Relaxed crystal structures

Cu2GeS3 (Cc), relaxed in r2SCAN+rVV10:
{"group": "Cc", "cell": {"a": 6.396, "b": 11.168, "c": 6.414, "beta": 109.04}, "sites": [["Ge", "4a", 0, 0.0875, 0], ["Cu", "4a", -0.0198, 0.4153, -0.0188], ["Cu", "4a", -0.0163, 0.7527, -0.0194], ["S", "4a", 0.3648, 0.0846, 0.1055], ["S", "4a", 0.359, 0.4176, 0.114], ["S", "4a", 0.3601, 0.7475, 0.1072]]}

Ge4Se3S (Pm), relaxed in r2SCAN+rVV10:
{"group": "Pm", "cell": {"a": 10.844, "b": 3.751, "c": 4.527, "beta": 90.34}, "sites": [["Ge", "1a", 0.122, 0, 0.12], ["Ge", "1a", 0.6344, 0, 0.3988], ["Ge", "1b", 0.8822, 0.5, 0.8683], ["Ge", "1b", 0.3774, 0.5, 0.6254], ["S", "1a", 0.8513, 0, 0.5238], ["Se", "1a", 0.3524, 0, 1.001], ["Se", "1b", 0.1463, 0.5, 0.4967], ["Se", "1b", 0.6544, 0.5, 0.0206]]}

CaGe2S2 (P-3m1), relaxed in r2SCAN:
{"group": "P-3m1", "cell": {"a": 4.167, "c": 8.097}, "sites": [["Ca", "1a", 0, 0, 0], ["S", "2d", "1/3", "2/3", 0.1795], ["Ge", "2d", "1/3", "2/3", 0.4553]]}

InGeS (R-3m), relaxed in r2SCAN+rVV10:
{"group": "R-3m", "cell": {"a": 3.936, "c": 33.918}, "sites": [["Ge", "6c", 0, 0, 0.3208], ["In", "6c", 0, 0, 0.2436], ["S", "6c", 0, 0, 0.1226]]}

In2GeS2 (R-3m), relaxed in r2SCAN+rVV10:
{"group": "R-3m", "cell": {"a": 3.907, "c": 58.427}, "sites": [["Ge", "6c", 0, 0, 0.3259], ["In", "6c", 0, 0, 0.2811], ["S", "6c", 0, 0, 0.405], ["S", "6c", 0, 0, 0.2102], ["In", "6c", 0, 0, 0.4761]]}

CaGeS2 (P21/m), relaxed in r2SCAN:
{"group": "P2_1/m", "cell": {"a": 7.472, "b": 4.23, "c": 7.192, "beta": 112.46}, "sites": [["Ca", "2e", 0.2568, 0.25, 0.538], ["Ge", "2e", 0.9108, 0.25, -0.0093], ["S", "2e", 0.846, 0.25, 0.2678], ["S", "2e", 0.6675, 0.25, 0.6918]]}

Na2GeS2 (P21/m), relaxed in r2SCAN:
{"group": "P2_1/m", "cell": {"a": 7.996, "b": 4.224, "c": 7.242, "beta": 89.87}, "sites": [["Ge", "2e", 0.0814, 0.25, 0.0261], ["S", "2e", 0.2974, 0.25, 0.8244], ["S", "2e", 0.1722, 0.25, 0.316], ["Na", "2e", 0.4791, 0.25, 0.1695], ["Na", "2e", 0.8363, 0.25, 0.4312]]}

Ge(SH)2 (P21), relaxed in r2SCAN:
{"group": "P2_1", "cell": {"a": 7.494, "b": 4.127, "c": 7.149, "beta": 109.37}, "sites": [["Ge", "2a", 0.0894, 0.25, -0.0008], ["S", "2a", 0.3482, 0.214, 0.2684], ["S", "2a", 0.1789, 0.2163, 0.7302], ["H", "2a", 0.2974, 0.4679, 0.3577], ["H", "2a", 0.0406, 0.4187, 0.625]]}

Ca4GeS5 (P21/m), relaxed in r2SCAN+rVV10:
{"group": "P2_1/m", "cell": {"a": 7.04, "b": 4.083, "c": 16.732, "beta": 98.01}, "sites": [["Ge", "2e", 0.9053, 0.25, 0.9987], ["S", "2e", 0.7826, 0.25, 0.1137], ["Ca", "2e", 0.1506, 0.25, 0.2091], ["S", "2e", 0.5202, 0.25, 0.3028], ["Ca", "2e", 0.8831, 0.25, 0.4029], ["S", "2e", 0.2514, 0.25, 0.4994], ["Ca", "2e", 0.6148, 0.25, 0.5984], ["S", "2e", 0.9837, 0.25, 0.6938], ["Ca", "2e", 0.3458, 0.25, 0.7965], ["S", "2e", 0.7119, 0.25, 0.8827]]}

Sr4GeS5 (P21/m), relaxed in r2SCAN:
{"group": "P2_1/m", "cell": {"a": 7.497, "b": 4.31, "c": 17.527, "beta": 98.31}, "sites": [["Ge", "2e", 0.9127, 0.25, 0.9986], ["S", "2e", 0.7887, 0.25, 0.1066], ["Sr", "2e", 0.1494, 0.25, 0.2052], ["S", "2e", 0.5195, 0.25, 0.2983], ["Sr", "2e", 0.8816, 0.25, 0.4009], ["S", "2e", 0.2518, 0.25, 0.4991], ["Sr", "2e", 0.6152, 0.25, 0.6004], ["S", "2e", 0.9866, 0.25, 0.6974], ["Sr", "2e", 0.3503, 0.25, 0.8046], ["S", "2e", 0.7207, 0.25, 0.8896]]}

Pb2GeS3 (P21/m), relaxed in r2SCAN+rVV10:
{"group": "P2_1/m", "cell": {"a": 7.552, "b": 4.239, "c": 10.634, "beta": 103.38}, "sites": [["Ge", "2e", 0.9166, 0.25, 0.0037], ["S", "2e", 0.7055, 0.25, 0.8179], ["Pb", "2e", 0.9666, 0.25, 0.6601], ["S", "2e", 0.2722, 0.25, 0.503], ["Pb", "2e", 0.5176, 0.25, 0.3352], ["S", "2e", 0.8191, 0.25, 0.1848]]}

Sr4GeS5 (P21/m), relaxed in r2SCAN+rVV10:
{"group": "P2_1/m", "cell": {"a": 7.459, "b": 4.288, "c": 17.462, "beta": 98.31}, "sites": [["Ge", "2e", 0.9123, 0.25, 0.9985], ["S", "2e", 0.7867, 0.25, 0.1065], ["Sr", "2e", 0.1492, 0.25, 0.205], ["S", "2e", 0.5193, 0.25, 0.2985], ["Sr", "2e", 0.8816, 0.25, 0.401], ["S", "2e", 0.2517, 0.25, 0.4991], ["Sr", "2e", 0.6152, 0.25, 0.6003], ["S", "2e", 0.9865, 0.25, 0.6973], ["Sr", "2e", 0.35, 0.25, 0.8041], ["S", "2e", 0.7191, 0.25, 0.8895]]}
